Relaxed structures from a DFT study of H at the Σ13 (510)[001] symmetric tilt grain boundary in bcc Mo

They can include metastable forms and reference structures, such as a clean host or a free molecule. Learned potentials proposed many of the starting structures, and made any amorphous part.

A periodic cell (1 H and 126 Mo atoms), relaxed in r2SCAN with the first 18 atoms held:
127
Lattice="4.7262 8.0329 0 -4.7262 8.0329 0 0 0 26.3832" pbc="T T T"
Mo -3.151 6.823 0
Mo 0 6.823 0
Mo 3.151 6.823 0
Mo -3.151 9.971 0
Mo 0 9.97 0
Mo 3.151 9.97 0
Mo 0 3.778 1.269
Mo -1.575 11.81 1.269
Mo 1.575 11.81 1.269
Mo 0 0.577 1.606
Mo -1.575 8.61 1.606
Mo 1.575 8.61 1.606
Mo 0 0.577 24.777
Mo -1.575 8.61 24.777
Mo 1.575 8.61 24.777
Mo 0 3.778 25.114
Mo -1.575 11.81 25.114
Mo 1.575 11.81 25.114
Mo -1.576 5.631 2.187
Mo 1.575 5.631 2.188
Mo -0.001 13.664 2.188
Mo -3.151 10.492 2.973
Mo -0.001 10.492 2.974
Mo 3.15 10.492 2.973
Mo -3.151 7.409 3.449
Mo -0.001 7.409 3.45
Mo 3.15 7.409 3.449
Mo -0.001 4.348 4.165
Mo -1.577 12.38 4.165
Mo 1.574 12.38 4.165
Mo -0.001 1.223 4.731
Mo -1.576 9.256 4.734
Mo 1.574 9.257 4.734
Mo -1.577 6.182 5.322
Mo 1.574 6.182 5.323
Mo -0.002 14.214 5.322
Mo -1.579 3.086 5.98
Mo 1.573 3.086 5.98
Mo -0.003 11.118 5.985
Mo -3.153 8.033 6.586
Mo -0.003 8.032 6.587
Mo 3.148 8.033 6.586
Mo -0.003 4.951 7.196
Mo -1.577 12.983 7.195
Mo 1.571 12.983 7.195
Mo -0.004 1.853 7.835
Mo -1.578 9.885 7.848
Mo 1.569 9.885 7.848
Mo -1.578 6.807 8.443
Mo 1.57 6.807 8.443
Mo -0.004 14.84 8.436
Mo -1.584 3.691 9.005
Mo 1.575 3.691 9.005
Mo -0.005 11.721 9.014
Mo -3.146 8.65 9.704
Mo 3.138 8.65 9.704
Mo -0.004 8.656 9.727
Mo -3.154 5.569 10.214
Mo -0.006 5.571 10.215
Mo 3.142 5.57 10.214
Mo -0.008 2.432 10.911
Mo -1.584 10.435 10.981
Mo 1.567 10.435 10.98
Mo -1.576 7.457 11.577
Mo 1.575 7.457 11.578
Mo -0.001 15.477 11.552
Mo -1.593 4.247 11.925
Mo 1.57 4.247 11.925
Mo -0.012 12.29 11.918
H 0.002 1.23 12.377
Mo -3.148 6.115 13.194
Mo 0.002 6.105 13.189
Mo 3.152 6.115 13.194
Mo 0.002 9.269 13.166
Mo -3.079 9.286 13.345
Mo 3.082 9.286 13.349
Mo -1.557 4.278 14.467
Mo 1.586 4.278 14.467
Mo 0.014 12.298 14.454
Mo -1.563 7.459 14.812
Mo 1.578 7.458 14.813
Mo 0.007 15.487 14.826
Mo 0.011 2.424 15.427
Mo -1.565 10.45 15.402
Mo 1.586 10.449 15.403
Mo -3.144 5.577 16.174
Mo 0.008 5.582 16.178
Mo 3.16 5.577 16.174
Mo -3.143 8.662 16.666
Mo 0.007 8.662 16.659
Mo 3.156 8.661 16.666
Mo -1.569 3.695 17.377
Mo 1.583 3.695 17.376
Mo 0.007 11.726 17.372
Mo -1.571 6.815 17.945
Mo 1.582 6.814 17.945
Mo 0.006 14.849 17.943
Mo 0.005 1.857 18.538
Mo -1.57 9.89 18.535
Mo 1.581 9.89 18.535
Mo 0.005 4.954 19.192
Mo -1.57 12.986 19.189
Mo 1.58 12.986 19.189
Mo -3.146 8.036 19.799
Mo 0.005 8.037 19.796
Mo 3.156 8.036 19.798
Mo -1.57 3.089 20.403
Mo 1.581 3.089 20.403
Mo 0.005 11.121 20.403
Mo -1.57 6.185 21.062
Mo 1.58 6.184 21.062
Mo 0.005 14.217 21.061
Mo 0.004 1.225 21.65
Mo -1.571 9.258 21.649
Mo 1.58 9.258 21.649
Mo 0.004 4.349 22.218
Mo -1.572 12.383 22.217
Mo 1.579 12.382 22.217
Mo -3.148 7.411 22.934
Mo 0.003 7.411 22.935
Mo 3.154 7.411 22.934
Mo -3.148 10.494 23.411
Mo 0.003 10.494 23.411
Mo 3.153 10.494 23.411
Mo -1.574 5.631 24.196
Mo 1.577 5.631 24.196
Mo 0.001 13.664 24.195

A periodic cell (1 H and 126 Mo atoms), relaxed in r2SCAN with the first 18 atoms held:
127
Lattice="4.7262 8.0329 0 -4.7262 8.0329 0 0 0 26.3832" pbc="T T T"
Mo -3.151 6.823 0
Mo 0 6.823 0
Mo 3.151 6.823 0
Mo -3.151 9.971 0
Mo 0 9.97 0
Mo 3.151 9.97 0
Mo 0 3.778 1.269
Mo -1.575 11.81 1.269
Mo 1.575 11.81 1.269
Mo 0 0.577 1.606
Mo -1.575 8.61 1.606
Mo 1.575 8.61 1.606
Mo 0 0.577 24.777
Mo -1.575 8.61 24.777
Mo 1.575 8.61 24.777
Mo 0 3.778 25.114
Mo -1.575 11.81 25.114
Mo 1.575 11.81 25.114
Mo -1.576 5.63 2.188
Mo 1.575 5.63 2.187
Mo 0 13.663 2.188
Mo -3.151 10.492 2.973
Mo 0 10.492 2.973
Mo 3.151 10.492 2.973
Mo -3.15 7.408 3.45
Mo 0 7.408 3.449
Mo 3.151 7.408 3.449
Mo -0.001 4.347 4.166
Mo -1.575 12.38 4.166
Mo 1.575 12.379 4.164
Mo 0 1.223 4.732
Mo -1.575 9.255 4.732
Mo 1.575 9.257 4.734
Mo -1.576 6.181 5.323
Mo 1.575 6.182 5.321
Mo 0 14.214 5.323
Mo -1.577 3.085 5.982
Mo 1.574 3.084 5.982
Mo -0.001 11.118 5.982
Mo -3.151 8.033 6.587
Mo -0.001 8.032 6.586
Mo 3.15 8.032 6.585
Mo -0.002 4.949 7.196
Mo -1.576 12.982 7.196
Mo 1.574 12.981 7.192
Mo -0.004 1.85 7.841
Mo -1.575 9.883 7.841
Mo 1.573 9.882 7.852
Mo -1.577 6.806 8.44
Mo 1.574 6.806 8.439
Mo -0.002 14.838 8.44
Mo -1.581 3.686 9.008
Mo 1.573 3.683 9.005
Mo 0.001 11.719 9.008
Mo -3.153 8.64 9.697
Mo 0 8.652 9.723
Mo 3.146 8.652 9.723
Mo -3.154 5.573 10.211
Mo -0.005 5.581 10.209
Mo 3.148 5.581 10.209
Mo -0.033 2.408 10.95
Mo -1.554 10.44 10.951
Mo 1.57 10.436 10.988
Mo -1.578 7.469 11.584
Mo 1.576 7.46 11.579
Mo 0.003 15.503 11.585
Mo -1.586 4.257 11.92
Mo 1.567 4.326 11.912
Mo -0.008 12.291 11.918
H -3.156 10.455 12.05
Mo -3.148 6.087 13.195
Mo -0.003 6.102 13.196
Mo 3.16 6.102 13.196
Mo 0.005 9.254 13.175
Mo 3.149 9.253 13.178
Mo -3.148 9.202 13.444
Mo -1.561 4.245 14.458
Mo 1.587 4.274 14.475
Mo 0.012 12.277 14.457
Mo -1.567 7.437 14.821
Mo 1.582 7.459 14.799
Mo 0.004 15.469 14.821
Mo 0.012 2.397 15.409
Mo -1.569 10.432 15.408
Mo 1.585 10.432 15.396
Mo -3.144 5.559 16.174
Mo 0.008 5.564 16.174
Mo 3.156 5.562 16.173
Mo -3.145 8.642 16.676
Mo 0.007 8.647 16.656
Mo 3.155 8.647 16.656
Mo -1.569 3.676 17.37
Mo 1.581 3.679 17.377
Mo 0.004 11.709 17.37
Mo -1.571 6.8 17.944
Mo 1.58 6.802 17.941
Mo 0.004 14.833 17.944
Mo 0.003 1.843 18.535
Mo -1.571 9.876 18.534
Mo 1.579 9.876 18.532
Mo 0.004 4.942 19.19
Mo -1.571 12.975 19.189
Mo 1.579 12.972 19.186
Mo -3.147 8.024 19.801
Mo 0.004 8.026 19.794
Mo 3.155 8.027 19.794
Mo -1.571 3.079 20.401
Mo 1.58 3.079 20.401
Mo 0.005 11.112 20.401
Mo -1.571 6.175 21.061
Mo 1.579 6.176 21.059
Mo 0.004 14.208 21.061
Mo 0.003 1.217 21.649
Mo -1.572 9.25 21.648
Mo 1.579 9.251 21.648
Mo 0.003 4.343 22.217
Mo -1.573 12.376 22.217
Mo 1.578 12.376 22.216
Mo -3.148 7.406 22.934
Mo 0.002 7.406 22.934
Mo 3.153 7.407 22.933
Mo -3.149 10.49 23.41
Mo 0.002 10.49 23.41
Mo 3.153 10.49 23.41
Mo -1.575 5.629 24.195
Mo 1.577 5.629 24.194
Mo 0.001 13.662 24.194

A periodic cell (1 H and 126 Mo atoms), relaxed in r2SCAN with the first 18 atoms held:
127
Lattice="4.7262 8.0329 0 -4.7262 8.0329 0 0 0 26.3832" pbc="T T T"
Mo -3.151 6.823 0
Mo 0 6.823 0
Mo 3.151 6.823 0
Mo -3.151 9.971 0
Mo 0 9.97 0
Mo 3.151 9.97 0
Mo 0 3.778 1.269
Mo -1.575 11.81 1.269
Mo 1.575 11.81 1.269
Mo 0 0.577 1.606
Mo -1.575 8.61 1.606
Mo 1.575 8.61 1.606
Mo 0 0.577 24.777
Mo -1.575 8.61 24.777
Mo 1.575 8.61 24.777
Mo 0 3.778 25.114
Mo -1.575 11.81 25.114
Mo 1.575 11.81 25.114
Mo -1.576 5.631 2.191
Mo 1.575 5.631 2.19
Mo 0 13.664 2.19
Mo -3.151 10.493 2.974
Mo 0 10.493 2.975
Mo 3.15 10.493 2.974
Mo -3.151 7.41 3.453
Mo 0 7.41 3.452
Mo 3.151 7.41 3.453
Mo -0.001 4.349 4.167
Mo -1.576 12.382 4.167
Mo 1.574 12.382 4.167
Mo 0 1.226 4.736
Mo -1.576 9.259 4.737
Mo 1.575 9.259 4.737
Mo -1.576 6.184 5.326
Mo 1.575 6.184 5.326
Mo -0.001 14.217 5.325
Mo -1.577 3.088 5.984
Mo 1.574 3.088 5.983
Mo -0.002 11.122 5.986
Mo -3.152 8.036 6.592
Mo -0.001 8.037 6.591
Mo 3.149 8.036 6.592
Mo -0.001 4.953 7.194
Mo -1.577 12.985 7.196
Mo 1.574 12.985 7.197
Mo -0.002 1.855 7.852
Mo -1.577 9.888 7.855
Mo 1.573 9.888 7.856
Mo -1.578 6.813 8.446
Mo 1.574 6.814 8.446
Mo -0.002 14.846 8.444
Mo -1.579 3.691 9.008
Mo 1.574 3.691 9.007
Mo -0.003 11.724 9.017
Mo -3.152 8.66 9.73
Mo -0.002 8.66 9.73
Mo 3.148 8.66 9.73
Mo -3.157 5.579 10.211
Mo -0.003 5.582 10.205
Mo 3.151 5.58 10.21
Mo -0.003 2.406 10.972
Mo -1.577 10.44 10.991
Mo 1.569 10.442 10.992
Mo -1.575 7.463 11.583
Mo 1.577 7.464 11.583
Mo 0.001 15.498 11.582
Mo -1.594 4.258 11.901
Mo 1.585 4.26 11.897
Mo -0.008 12.294 11.924
H 0 4.114 13.192
Mo -3.152 6.107 13.192
Mo 0.003 6.108 13.192
Mo 3.157 6.107 13.192
Mo 0.001 9.241 13.192
Mo -3.149 9.259 13.192
Mo 3.151 9.259 13.192
Mo -1.581 4.26 14.488
Mo 1.598 4.259 14.484
Mo 0.011 12.294 14.461
Mo -1.57 7.463 14.801
Mo 1.582 7.463 14.801
Mo 0.006 15.498 14.802
Mo 0.007 2.406 15.411
Mo -1.566 10.441 15.392
Mo 1.58 10.441 15.393
Mo -3.149 5.58 16.174
Mo 0.006 5.582 16.179
Mo 3.159 5.579 16.173
Mo -3.145 8.659 16.653
Mo 0.005 8.659 16.653
Mo 3.155 8.659 16.653
Mo -1.572 3.691 17.378
Mo 1.581 3.691 17.377
Mo 0.005 11.723 17.368
Mo -1.572 6.815 17.939
Mo 1.581 6.815 17.939
Mo 0.004 14.848 17.94
Mo 0.004 1.856 18.532
Mo -1.571 9.889 18.528
Mo 1.579 9.889 18.528
Mo 0.004 4.953 19.188
Mo -1.572 12.985 19.186
Mo 1.579 12.985 19.186
Mo -3.147 8.036 19.792
Mo 0.004 8.037 19.793
Mo 3.155 8.036 19.792
Mo -1.571 3.087 20.401
Mo 1.58 3.087 20.401
Mo 0.004 11.122 20.398
Mo -1.571 6.184 21.058
Mo 1.58 6.184 21.058
Mo 0.004 14.217 21.059
Mo 0.003 1.224 21.647
Mo -1.572 9.258 21.646
Mo 1.579 9.258 21.646
Mo 0.003 4.349 22.216
Mo -1.572 12.382 22.216
Mo 1.578 12.382 22.216
Mo -3.148 7.411 22.931
Mo 0.002 7.411 22.932
Mo 3.153 7.411 22.931
Mo -3.148 10.494 23.409
Mo 0.002 10.494 23.409
Mo 3.153 10.494 23.409
Mo -1.574 5.631 24.193
Mo 1.577 5.631 24.193
Mo 0.001 13.664 24.193

A periodic cell (1 H and 126 Mo atoms), relaxed in r2SCAN with the first 18 atoms held:
127
Lattice="4.7262 8.0329 0 -4.7262 8.0329 0 0 0 26.3832" pbc="T T T"
Mo -3.151 6.823 0
Mo 0 6.823 0
Mo 3.151 6.823 0
Mo -3.151 9.971 0
Mo 0 9.97 0
Mo 3.151 9.97 0
Mo 0 3.778 1.269
Mo -1.575 11.81 1.269
Mo 1.575 11.81 1.269
Mo 0 0.577 1.606
Mo -1.575 8.61 1.606
Mo 1.575 8.61 1.606
Mo 0 0.577 24.777
Mo -1.575 8.61 24.777
Mo 1.575 8.61 24.777
Mo 0 3.778 25.114
Mo -1.575 11.81 25.114
Mo 1.575 11.81 25.114
Mo -1.576 5.63 2.189
Mo 1.575 5.63 2.19
Mo 0 13.663 2.19
Mo -3.151 10.492 2.973
Mo 0 10.492 2.974
Mo 3.15 10.492 2.973
Mo -3.151 7.408 3.45
Mo 0 7.409 3.45
Mo 3.151 7.408 3.45
Mo -0.001 4.347 4.166
Mo -1.576 12.38 4.166
Mo 1.574 12.38 4.166
Mo -0.001 1.223 4.734
Mo -1.576 9.256 4.735
Mo 1.575 9.256 4.735
Mo -1.577 6.181 5.324
Mo 1.574 6.181 5.324
Mo -0.001 14.214 5.325
Mo -1.578 3.085 5.982
Mo 1.573 3.084 5.982
Mo -0.003 11.116 5.984
Mo -3.153 8.032 6.588
Mo -0.002 8.031 6.589
Mo 3.148 8.032 6.589
Mo -0.002 4.948 7.195
Mo -1.577 12.982 7.196
Mo 1.573 12.982 7.196
Mo -0.004 1.85 7.845
Mo -1.578 9.884 7.849
Mo 1.572 9.884 7.849
Mo -1.579 6.807 8.443
Mo 1.572 6.807 8.444
Mo -0.003 14.841 8.442
Mo -1.58 3.688 9.01
Mo 1.571 3.688 9.01
Mo -0.004 11.72 9.013
Mo -3.152 8.657 9.723
Mo -0.003 8.656 9.727
Mo 3.145 8.657 9.724
Mo -3.154 5.568 10.212
Mo -0.006 5.575 10.211
Mo 3.144 5.568 10.212
Mo -0.007 2.423 10.95
Mo -1.579 10.443 10.976
Mo 1.565 10.443 10.978
Mo -0.001 15.476 11.541
Mo -1.573 7.454 11.575
Mo 1.573 7.454 11.575
Mo -1.586 4.253 11.921
Mo 1.565 4.253 11.921
Mo -0.011 12.288 11.926
H 0.004 0.438 13.19
Mo -3.137 6.103 13.192
Mo 0.002 6.104 13.192
Mo 3.141 6.102 13.192
Mo 0 9.273 13.192
Mo 3.065 9.346 13.195
Mo -3.062 9.351 13.194
Mo -1.562 4.256 14.464
Mo 1.588 4.255 14.464
Mo 0.014 12.29 14.459
Mo -1.566 7.455 14.808
Mo 1.58 7.455 14.809
Mo 0.007 15.478 14.843
Mo 0.01 2.424 15.434
Mo -1.562 10.444 15.406
Mo 1.582 10.443 15.406
Mo -3.141 5.569 16.172
Mo 0.007 5.577 16.173
Mo 3.157 5.569 16.172
Mo -3.142 8.657 16.661
Mo 0.007 8.656 16.656
Mo 3.155 8.657 16.66
Mo -1.57 3.688 17.375
Mo 1.582 3.688 17.375
Mo 0.006 11.721 17.372
Mo -1.57 6.81 17.941
Mo 1.581 6.81 17.941
Mo 0.005 14.844 17.942
Mo 0.005 1.852 18.539
Mo -1.57 9.885 18.535
Mo 1.58 9.885 18.535
Mo 0.005 4.949 19.188
Mo -1.57 12.983 19.187
Mo 1.58 12.983 19.186
Mo -3.146 8.033 19.795
Mo 0.005 8.032 19.795
Mo 3.156 8.033 19.795
Mo -1.57 3.085 20.402
Mo 1.581 3.085 20.402
Mo 0.005 11.117 20.401
Mo -1.571 6.181 21.06
Mo 1.58 6.181 21.06
Mo 0.005 14.214 21.059
Mo 0.004 1.222 21.649
Mo -1.571 9.255 21.648
Mo 1.579 9.255 21.648
Mo 0.004 4.348 22.216
Mo -1.572 12.381 22.217
Mo 1.579 12.381 22.217
Mo -3.148 7.41 22.934
Mo 0.003 7.41 22.934
Mo 3.154 7.41 22.933
Mo -3.148 10.493 23.41
Mo 0.003 10.492 23.409
Mo 3.153 10.493 23.41
Mo -1.574 5.63 24.195
Mo 1.577 5.63 24.194
Mo 0.001 13.664 24.194

A periodic cell (1 H and 126 Mo atoms), relaxed in r2SCAN with the first 18 atoms held:
127
Lattice="4.7262 8.0329 0 -4.7262 8.0329 0 0 0 26.3832" pbc="T T T"
Mo -3.151 6.823 0
Mo 0 6.823 0
Mo 3.151 6.823 0
Mo -3.151 9.971 0
Mo 0 9.97 0
Mo 3.151 9.97 0
Mo 0 3.778 1.269
Mo -1.575 11.81 1.269
Mo 1.575 11.81 1.269
Mo 0 0.577 1.606
Mo -1.575 8.61 1.606
Mo 1.575 8.61 1.606
Mo 0 0.577 24.777
Mo -1.575 8.61 24.777
Mo 1.575 8.61 24.777
Mo 0 3.778 25.114
Mo -1.575 11.81 25.114
Mo 1.575 11.81 25.114
Mo -1.576 5.631 2.188
Mo 1.575 5.631 2.188
Mo -0.001 13.664 2.189
Mo -3.152 10.494 2.973
Mo -0.001 10.493 2.973
Mo 3.15 10.493 2.973
Mo -0.001 7.41 3.449
Mo 3.15 7.41 3.45
Mo -3.151 7.41 3.45
Mo -0.001 4.35 4.166
Mo -1.577 12.382 4.165
Mo 1.574 12.382 4.164
Mo -0.001 1.226 4.734
Mo -1.577 9.259 4.733
Mo 1.575 9.259 4.733
Mo -1.577 6.185 5.323
Mo 1.574 6.185 5.323
Mo -0.002 14.217 5.323
Mo -1.578 3.088 5.982
Mo 1.572 3.089 5.982
Mo -0.003 11.122 5.982
Mo -3.154 8.037 6.588
Mo -0.003 8.035 6.581
Mo 3.148 8.037 6.588
Mo -0.003 4.951 7.196
Mo -1.579 12.986 7.191
Mo 1.573 12.986 7.191
Mo -0.004 1.855 7.85
Mo -1.58 9.889 7.845
Mo 1.572 9.889 7.845
Mo -1.579 6.814 8.441
Mo 1.572 6.813 8.441
Mo -0.004 14.847 8.442
Mo -1.58 3.691 9.012
Mo 1.571 3.691 9.013
Mo -0.005 11.73 9.004
Mo -3.157 8.663 9.726
Mo -0.004 8.662 9.706
Mo 3.149 8.663 9.725
Mo -3.154 5.582 10.206
Mo -0.006 5.578 10.209
Mo 3.143 5.583 10.206
Mo -0.008 2.416 10.986
Mo -1.581 10.454 10.969
Mo 1.566 10.454 10.967
Mo -1.58 7.46 11.569
Mo 1.577 7.46 11.569
Mo 0 15.502 11.585
Mo -1.587 4.266 11.924
Mo 1.564 4.266 11.925
Mo -0.011 12.325 11.911
Mo 0.001 9.3 12.914
Mo -3.147 6.104 13.192
Mo 0.001 6.106 13.187
Mo 3.15 6.105 13.193
Mo -3.155 9.258 13.192
Mo 3.155 9.258 13.192
Mo -1.564 4.251 14.463
Mo 1.591 4.252 14.463
Mo 0.013 12.277 14.451
Mo -1.568 7.464 14.802
Mo 1.58 7.464 14.802
Mo 0.006 15.483 14.804
H 0.01 9.1 14.851
Mo 0.009 2.397 15.387
Mo -1.565 10.425 15.409
Mo 1.583 10.424 15.409
Mo -3.147 5.561 16.168
Mo 0.007 5.562 16.172
Mo 3.161 5.56 16.168
Mo -3.149 8.645 16.662
Mo 3.16 8.644 16.662
Mo 0.006 8.622 16.759
Mo -1.569 3.677 17.369
Mo 1.58 3.677 17.369
Mo 0.006 11.708 17.373
Mo -1.576 6.793 17.948
Mo 1.586 6.793 17.948
Mo 0.005 14.833 17.938
Mo 0.004 1.845 18.528
Mo -1.578 9.879 18.545
Mo 1.586 9.879 18.545
Mo 0.004 4.94 19.188
Mo -1.571 12.974 19.185
Mo 1.579 12.974 19.185
Mo -3.148 8.025 19.798
Mo 0.005 8.022 19.81
Mo 3.157 8.024 19.798
Mo -1.57 3.079 20.4
Mo 1.579 3.079 20.401
Mo 0.005 11.112 20.404
Mo -1.571 6.174 21.061
Mo 1.58 6.174 21.061
Mo 0.004 14.208 21.061
Mo 0.003 1.218 21.649
Mo -1.573 9.25 21.651
Mo 1.579 9.25 21.652
Mo 0.003 4.343 22.218
Mo -1.572 12.377 22.218
Mo 1.579 12.377 22.217
Mo -3.149 7.407 22.934
Mo 0.003 7.407 22.938
Mo 3.153 7.407 22.934
Mo -3.148 10.491 23.411
Mo 0.003 10.491 23.41
Mo 3.153 10.491 23.41
Mo -1.574 5.63 24.196
Mo 1.577 5.63 24.197
Mo 0.001 13.662 24.196

A periodic cell (1 H and 125 Mo atoms), relaxed in r2SCAN with the first 18 atoms held:
126
Lattice="4.7262 8.0329 0 -4.7262 8.0329 0 0 0 26.3832" pbc="T T T"
Mo -3.151 6.823 0
Mo 0 6.823 0
Mo 3.151 6.823 0
Mo -3.151 9.971 0
Mo 0 9.97 0
Mo 3.151 9.97 0
Mo 0 3.778 1.269
Mo -1.575 11.81 1.269
Mo 1.575 11.81 1.269
Mo 0 0.577 1.606
Mo -1.575 8.61 1.606
Mo 1.575 8.61 1.606
Mo 0 0.577 24.777
Mo -1.575 8.61 24.777
Mo 1.575 8.61 24.777
Mo 0 3.778 25.114
Mo -1.575 11.81 25.114
Mo 1.575 11.81 25.114
Mo -1.575 5.633 2.213
Mo 1.575 5.633 2.206
Mo -0.001 13.667 2.211
Mo -3.151 10.505 2.993
Mo 0 10.501 2.986
Mo 3.15 10.502 2.986
Mo -3.151 7.42 3.465
Mo 0 7.42 3.474
Mo 3.152 7.42 3.474
Mo 0.001 4.359 4.189
Mo -1.578 12.393 4.189
Mo 1.575 12.393 4.187
Mo 0.002 1.241 4.762
Mo -1.578 9.274 4.762
Mo 1.576 9.274 4.761
Mo 1.575 6.201 5.347
Mo -1.575 6.202 5.361
Mo -0.001 14.235 5.36
Mo -1.576 3.104 6.011
Mo 1.574 3.114 6.037
Mo -0.001 11.138 6.011
Mo -3.152 8.061 6.617
Mo -0.001 8.055 6.63
Mo 3.148 8.055 6.63
Mo 0.003 4.971 7.228
Mo -1.58 13.003 7.228
Mo 1.574 13.002 7.222
Mo 0.003 1.876 7.895
Mo -1.582 9.909 7.896
Mo 1.574 9.916 7.893
Mo -1.571 6.835 8.482
Mo 1.575 6.829 8.475
Mo -0.006 14.868 8.482
Mo -1.565 3.716 9.048
Mo -0.014 11.749 9.047
Mo 1.573 3.728 9.137
Mo -3.152 8.695 9.78
Mo -0.012 8.708 9.78
Mo 3.16 8.709 9.779
Mo -3.153 5.601 10.22
Mo 3.123 5.604 10.25
Mo 0.021 5.603 10.251
Mo 1.573 10.46 11.019
Mo 0.042 2.482 11.063
Mo -1.621 10.514 11.062
Mo -1.573 7.476 11.594
Mo 1.578 7.468 11.575
Mo 0.002 15.51 11.594
Mo -1.575 4.272 11.919
Mo -0.01 12.307 11.916
H 1.575 2.838 12.351
Mo 0.031 6.058 13.15
Mo -3.148 6.068 13.188
Mo 3.129 6.062 13.152
Mo 0 9.232 13.205
Mo 3.154 9.232 13.206
Mo -3.148 9.147 13.255
Mo 1.581 4.101 14.092
Mo -1.584 4.214 14.435
Mo 0.026 12.246 14.434
Mo -1.562 7.394 14.786
Mo 1.581 7.376 14.767
Mo -0.001 15.427 14.787
Mo 0.014 2.37 15.337
Mo -1.577 10.403 15.337
Mo 1.582 10.38 15.36
Mo 0.032 5.492 16.095
Mo 3.132 5.492 16.094
Mo -3.145 5.528 16.154
Mo -3.146 8.614 16.62
Mo 0.007 8.598 16.613
Mo 3.153 8.597 16.614
Mo 1.581 3.647 17.247
Mo -1.569 3.641 17.328
Mo 0.005 11.674 17.328
Mo -1.568 6.768 17.904
Mo 1.58 6.755 17.893
Mo 0.002 14.801 17.903
Mo 0.007 1.811 18.489
Mo -1.572 9.844 18.49
Mo 1.58 9.841 18.495
Mo 0.007 4.909 19.138
Mo -1.574 12.943 19.138
Mo 1.58 12.941 19.159
Mo -3.147 8 19.765
Mo 0.004 7.998 19.758
Mo 3.155 7.998 19.758
Mo 1.579 3.057 20.348
Mo -1.57 3.055 20.37
Mo 0.004 11.088 20.37
Mo -1.57 6.156 21.028
Mo 1.58 6.153 21.028
Mo 0.003 14.188 21.028
Mo 0.005 1.201 21.624
Mo -1.573 9.235 21.624
Mo 1.579 9.233 21.624
Mo 0.005 4.326 22.191
Mo -1.574 12.359 22.19
Mo 1.578 12.359 22.196
Mo -3.149 7.398 22.918
Mo 0.002 7.397 22.913
Mo 3.153 7.397 22.913
Mo -3.149 10.485 23.392
Mo 0.002 10.482 23.397
Mo 3.153 10.481 23.396
Mo -1.574 5.623 24.171
Mo 1.577 5.623 24.174
Mo 0.001 13.656 24.172

A periodic cell (1 H and 126 Mo atoms), relaxed in r2SCAN with the first 18 atoms held:
127
Lattice="4.7262 8.0329 0 -4.7262 8.0329 0 0 0 26.3832" pbc="T T T"
Mo -3.151 6.823 0
Mo 0 6.823 0
Mo 3.151 6.823 0
Mo -3.151 9.971 0
Mo 0 9.97 0
Mo 3.151 9.97 0
Mo 0 3.778 1.269
Mo -1.575 11.81 1.269
Mo 1.575 11.81 1.269
Mo 0 0.577 1.606
Mo -1.575 8.61 1.606
Mo 1.575 8.61 1.606
Mo 0 0.577 24.777
Mo -1.575 8.61 24.777
Mo 1.575 8.61 24.777
Mo 0 3.778 25.114
Mo -1.575 11.81 25.114
Mo 1.575 11.81 25.114
Mo -1.576 5.63 2.191
Mo 1.575 5.63 2.191
Mo 0 13.663 2.192
Mo -3.151 10.492 2.975
Mo 0 10.492 2.976
Mo 3.151 10.492 2.975
Mo -3.151 7.409 3.453
Mo 0 7.408 3.453
Mo 3.151 7.409 3.454
Mo -0.001 4.346 4.168
Mo -1.576 12.379 4.168
Mo 1.575 12.379 4.168
Mo 0 1.224 4.738
Mo -1.575 9.257 4.738
Mo 1.575 9.257 4.739
Mo -1.576 6.181 5.327
Mo 1.575 6.181 5.327
Mo -0.001 14.214 5.327
Mo -1.577 3.084 5.987
Mo 1.574 3.084 5.987
Mo -0.002 11.118 5.988
Mo -3.152 8.033 6.594
Mo -0.001 8.032 6.593
Mo 3.15 8.033 6.594
Mo -0.002 4.948 7.198
Mo -1.576 12.981 7.199
Mo 1.573 12.981 7.199
Mo -0.002 1.851 7.855
Mo -1.578 9.884 7.858
Mo 1.573 9.884 7.858
Mo -1.578 6.809 8.446
Mo 1.573 6.809 8.446
Mo -0.002 14.841 8.445
Mo -1.58 3.687 9.015
Mo 1.575 3.687 9.014
Mo -0.003 11.72 9.019
Mo -3.151 8.654 9.732
Mo -0.002 8.657 9.735
Mo 3.146 8.654 9.733
Mo -3.152 5.57 10.215
Mo -0.004 5.573 10.211
Mo 3.145 5.57 10.215
Mo -0.005 2.413 10.973
Mo -1.579 10.436 10.992
Mo 1.569 10.437 10.992
Mo -1.571 7.45 11.578
Mo 1.573 7.451 11.578
Mo 0.001 15.486 11.572
Mo -1.59 4.261 11.919
Mo 1.575 4.262 11.917
Mo -0.009 12.294 11.927
H 0.003 2.378 13.229
Mo -3.148 6.115 13.192
Mo 0.003 6.091 13.192
Mo 3.153 6.115 13.192
Mo 0.001 9.248 13.191
Mo -3.141 9.281 13.191
Mo 3.144 9.281 13.192
Mo -1.572 4.263 14.467
Mo 1.594 4.262 14.465
Mo 0.012 12.295 14.458
Mo -1.566 7.451 14.805
Mo 1.579 7.451 14.805
Mo 0.006 15.483 14.814
Mo 0.008 2.411 15.41
Mo -1.565 10.437 15.392
Mo 1.582 10.437 15.393
Mo -3.142 5.57 16.169
Mo 0.006 5.572 16.172
Mo 3.155 5.569 16.168
Mo 0.005 8.655 16.648
Mo -3.143 8.653 16.651
Mo 3.154 8.653 16.651
Mo -1.572 3.687 17.371
Mo 1.583 3.687 17.37
Mo 0.005 11.72 17.366
Mo -1.571 6.81 17.938
Mo 1.58 6.81 17.938
Mo 0.004 14.843 17.94
Mo 0.004 1.852 18.528
Mo -1.572 9.884 18.526
Mo 1.579 9.884 18.526
Mo 0.004 4.948 19.185
Mo -1.571 12.981 19.184
Mo 1.578 12.981 19.184
Mo -3.147 8.033 19.79
Mo 0.004 8.033 19.791
Mo 3.155 8.032 19.79
Mo -1.571 3.084 20.398
Mo 1.58 3.084 20.398
Mo 0.005 11.117 20.397
Mo -1.571 6.181 21.057
Mo 1.58 6.181 21.057
Mo 0.004 14.213 21.058
Mo 0.003 1.222 21.645
Mo -1.572 9.255 21.644
Mo 1.579 9.255 21.644
Mo 0.003 4.347 22.214
Mo -1.572 12.379 22.214
Mo 1.578 12.379 22.214
Mo -3.148 7.41 22.931
Mo 0.002 7.409 22.931
Mo 3.153 7.41 22.93
Mo -3.148 10.492 23.408
Mo 0.002 10.492 23.408
Mo 3.153 10.492 23.408
Mo -1.574 5.63 24.193
Mo 1.577 5.63 24.193
Mo 0.001 13.663 24.193
